Relaxed crystal structures

Cu2CdSiS4 (I-42m), relaxed in HSE06:
{"group": "I-42m", "cell": {"a": 5.472, "c": 10.384}, "sites": [["Cu", "4d", 0, 0.5, 0.25], ["Cd", "2b", 0, 0, 0.5], ["Si", "2a", 0, 0, 0], ["S", "8i", 0.2181, 0.2181, 0.1269]]}
